Relaxed surfaces of FeSn2 (I4/mcm)

Miller indices refer to the conventional cell with roughly a = 6.5 Å, c = 5.3 Å. A slab's termination, or an adsorbate's site, needn't be the most stable one. Unless it was free, the lattice is the bulk crystal's, which may come from another functional.

A (101) slab (12 Fe and 24 Sn atoms), relaxed in r2SCAN:
36
Lattice="6.5894 0 0 0 8.463 0 0 0 25.3527" pbc="T T F"
Sn 1.331 1.495 7.173
Sn 4.626 5.727 7.173
Sn 4.485 0.871 7.661
Fe 3.257 3.445 7.718
Sn 1.19 5.102 7.661
Fe 6.551 7.676 7.718
Sn 5.599 3.376 9.082
Sn 2.304 7.607 9.082
Fe 6.584 0.835 9.642
Fe 3.289 5.066 9.642
Sn 2.211 2.486 9.979
Sn 5.505 6.717 9.979
Sn 4.34 0.849 11.241
Sn 1.045 5.081 11.241
Fe 0 2.511 11.663
Fe 3.295 6.743 11.663
Sn 4.37 4.15 11.981
Sn 1.076 8.381 11.981
Sn 2.219 2.515 13.372
Sn 5.514 6.747 13.372
Fe 0 4.154 13.689
Fe 3.295 8.385 13.689
Sn 5.544 1.584 14.112
Sn 2.25 5.816 14.112
Sn 4.379 4.179 15.373
Sn 1.084 8.411 15.373
Fe 3.3 1.598 15.71
Fe 0.005 5.83 15.71
Sn 0.99 3.289 16.271
Sn 4.285 7.52 16.271
Fe 3.333 3.22 17.634
Fe 0.038 7.451 17.634
Sn 5.399 1.563 17.692
Sn 2.104 5.794 17.692
Sn 1.964 0.938 18.18
Sn 5.258 5.169 18.18

A (110) slab (12 Fe and 24 Sn atoms), relaxed in r2SCAN with the first 12 atoms held:
36
Lattice="5.3106 0 0 0 9.3189 0 0 0 26.7573" pbc="T T F"
Sn 2.655 2.33 11.799
Sn 0 6.989 11.799
Fe 1.328 0 12.628
Fe 3.983 0 12.628
Fe 1.328 4.659 12.628
Fe 3.983 4.659 12.628
Sn 0 2.33 13.457
Sn 2.655 6.989 13.457
Sn 2.655 0.829 14.958
Sn 2.655 3.831 14.958
Sn 0 5.488 14.958
Sn 0 8.49 14.958
Sn 0 2.33 7.053
Sn 2.655 6.989 7.053
Fe 1.328 0 8.088
Fe 3.983 0 8.088
Fe 1.328 4.659 8.088
Fe 3.983 4.659 8.088
Sn 2.655 2.33 8.52
Sn 0 6.989 8.52
Sn 0 0.858 10.322
Sn 0 3.802 10.322
Sn 2.655 5.517 10.322
Sn 2.655 8.461 10.322
Sn 0 2.33 16.517
Sn 2.655 6.989 16.517
Fe 1.328 0 17.274
Fe 3.983 0 17.274
Fe 1.328 4.659 17.274
Fe 3.983 4.659 17.274
Sn 2.655 2.33 18.179
Sn 0 6.989 18.179
Sn 0 0.779 19.688
Sn 0 3.881 19.688
Sn 2.655 5.438 19.688
Sn 2.655 8.54 19.688

A (112) slab (20 Fe and 40 Sn atoms), relaxed in r2SCAN:
60
Lattice="9.3189 0 0 0 10.7258 0 0 0 24.9943" pbc="T T F"
Sn 6.989 4.755 7.127
Sn 6.989 10.118 7.127
Sn 0.741 3.327 7.78
Sn 3.919 3.327 7.78
Sn 0.741 8.689 7.78
Sn 3.919 8.689 7.78
Fe 4.718 0.707 8.089
Fe 9.26 0.707 8.089
Fe 4.718 6.07 8.089
Fe 9.26 6.07 8.089
Sn 6.989 2.108 8.528
Sn 6.989 7.471 8.528
Sn 2.33 0.608 9.276
Sn 2.33 5.971 9.276
Fe 4.664 1.97 10.241
Fe 9.314 1.97 10.241
Sn 5.484 4.611 10.192
Sn 8.495 4.611 10.192
Fe 4.664 7.332 10.241
Fe 9.314 7.332 10.241
Sn 5.484 9.974 10.192
Sn 8.495 9.974 10.192
Sn 2.33 3.341 10.837
Sn 2.33 8.704 10.837
Sn 6.989 1.909 11.723
Sn 6.989 7.272 11.723
Sn 0.861 0.605 12.497
Sn 3.799 0.605 12.497
Fe 0.01 3.287 12.497
Fe 4.65 3.287 12.497
Sn 0.861 5.968 12.497
Sn 3.799 5.968 12.497
Fe 0.01 8.65 12.497
Fe 4.65 8.65 12.497
Sn 6.989 4.664 13.271
Sn 6.989 10.027 13.271
Sn 2.33 3.233 14.157
Sn 2.33 8.596 14.157
Sn 5.484 1.963 14.803
Sn 8.495 1.963 14.803
Fe 4.664 4.604 14.753
Fe 9.314 4.604 14.753
Sn 5.484 7.326 14.803
Sn 8.495 7.326 14.803
Fe 4.664 9.967 14.753
Fe 9.314 9.967 14.753
Sn 2.33 0.603 15.718
Sn 2.33 5.966 15.718
Sn 6.989 4.466 16.467
Sn 6.989 9.829 16.467
Fe 4.718 0.503 16.905
Fe 9.26 0.503 16.905
Fe 4.718 5.866 16.905
Fe 9.26 5.866 16.905
Sn 0.741 3.247 17.214
Sn 3.919 3.247 17.214
Sn 0.741 8.61 17.214
Sn 3.919 8.61 17.214
Sn 6.989 1.819 17.867
Sn 6.989 7.181 17.867

A (312) slab (28 Fe and 56 Sn atoms), relaxed in r2SCAN:
84
Lattice="10.7258 0 0 5.2588 13.1147 0 0 0 25.7548" pbc="T T F"
Fe 1.96 2.452 7.437
Fe 7.323 2.452 7.437
Sn 4.728 2.909 7.497
Sn 10.091 2.909 7.497
Sn 2.287 5.131 7.703
Sn 7.65 5.131 7.703
Sn 5.869 11.41 8.036
Sn 11.232 11.41 8.036
Sn 3.328 0.203 8.158
Sn 8.691 0.203 8.158
Fe 0.618 0.851 8.923
Fe 5.981 0.851 8.923
Fe 3.234 7.278 8.986
Fe 8.596 7.278 8.986
Sn 5.98 7.844 9.115
Sn 11.343 7.844 9.115
Sn 8.575 10.077 9.216
Sn 13.938 10.077 9.216
Sn 4.721 5.125 9.71
Sn 10.084 5.125 9.71
Sn 2.02 3.022 10.002
Sn 7.383 3.022 10.002
Fe 7.337 5.725 10.506
Fe 12.7 5.725 10.506
Fe 9.938 12.299 10.467
Fe 15.301 12.299 10.467
Sn 4.598 1.971 10.956
Sn 9.96 1.971 10.956
Sn 7.275 12.836 10.959
Sn 12.638 12.836 10.959
Sn 5.961 10.055 11.309
Sn 11.324 10.055 11.309
Sn 3.351 7.94 11.562
Sn 8.714 7.94 11.562
Fe 8.63 10.662 12.046
Fe 13.993 10.662 12.046
Fe 6.009 4.116 12.09
Fe 11.372 4.116 12.09
Sn 3.362 4.737 12.627
Sn 8.725 4.737 12.627
Sn 5.95 6.914 12.558
Sn 11.313 6.914 12.558
Sn 2.001 1.884 13.128
Sn 7.364 1.884 13.128
Sn 10.035 12.823 13.197
Sn 15.398 12.823 13.197
Fe 4.717 2.505 13.665
Fe 10.08 2.505 13.665
Fe 7.354 9.074 13.709
Fe 12.717 9.074 13.709
Sn 7.271 11.796 14.193
Sn 12.634 11.796 14.193
Sn 4.661 9.682 14.446
Sn 10.024 9.682 14.446
Sn 6.128 4.651 14.799
Sn 11.491 4.651 14.799
Sn 3.347 6.9 14.796
Sn 8.71 6.9 14.796
Fe 3.389 0.897 15.249
Fe 8.752 0.897 15.249
Fe 6.047 7.437 15.288
Fe 11.41 7.437 15.288
Sn 3.343 3.6 15.753
Sn 8.706 3.6 15.753
Sn 0.642 1.496 16.045
Sn 6.005 1.496 16.045
Sn 7.41 9.66 16.539
Sn 12.772 9.66 16.539
Sn 10.004 11.893 16.64
Sn 15.367 11.893 16.64
Fe 4.745 5.77 16.832
Fe 10.108 5.77 16.832
Fe 7.388 12.458 16.768
Fe 12.751 12.458 16.768
Sn 7.398 6.418 17.597
Sn 12.761 6.418 17.597
Sn 4.753 8.326 17.719
Sn 10.116 8.326 17.719
Sn 3.076 1.491 18.052
Sn 8.439 1.491 18.052
Sn 5.998 3.712 18.258
Sn 11.361 3.712 18.258
Fe 3.403 4.17 18.317
Fe 8.766 4.17 18.317
